Relaxed crystal structures

LiGaI2 (P21/m), relaxed in r2SCAN+rVV10:
{"group": "P2_1/m", "cell": {"a": 7.929, "b": 4.577, "c": 7.961, "beta": 91.07}, "sites": [["Ga", "2e", 0.0436, 0.25, 0.9684], ["I", "2e", 0.3449, 0.25, 0.1775], ["I", "2e", 0.1738, 0.25, 0.663], ["Li", "2e", 0.4612, 0.25, 0.8405]]}

NaGaCl2 (Cmcm), relaxed in r2SCAN+rVV10:
{"group": "Cmcm", "cell": {"a": 4.051, "b": 22.581, "c": 3.996}, "sites": [["Ga", "4c", 0, 0.4451, 0.25], ["Cl", "4c", 0, 0.3137, 0.25], ["Na", "4c", 0, 0.1917, 0.25], ["Cl", "4c", 0, 0.0741, 0.25]]}

KGaI2 (Cmcm), relaxed in r2SCAN+rVV10:
{"group": "Cmcm", "cell": {"a": 4.634, "b": 26.482, "c": 4.904}, "sites": [["Ga", "4c", 0, 0.4452, 0.25], ["I", "4c", 0, 0.322, 0.25], ["K", "4c", 0, 0.1887, 0.25], ["I", "4c", 0, 0.0621, 0.25]]}

NaGaIBr (Cmcm), relaxed in r2SCAN+rVV10:
{"group": "Cmcm", "cell": {"a": 4.396, "b": 24.259, "c": 4.438}, "sites": [["Ga", "4c", 0, 0.448, 0.25], ["I", "4c", 0, 0.3172, 0.25], ["Na", "4c", 0, 0.1838, 0.25], ["Br", "4c", 0, 0.0667, 0.25]]}
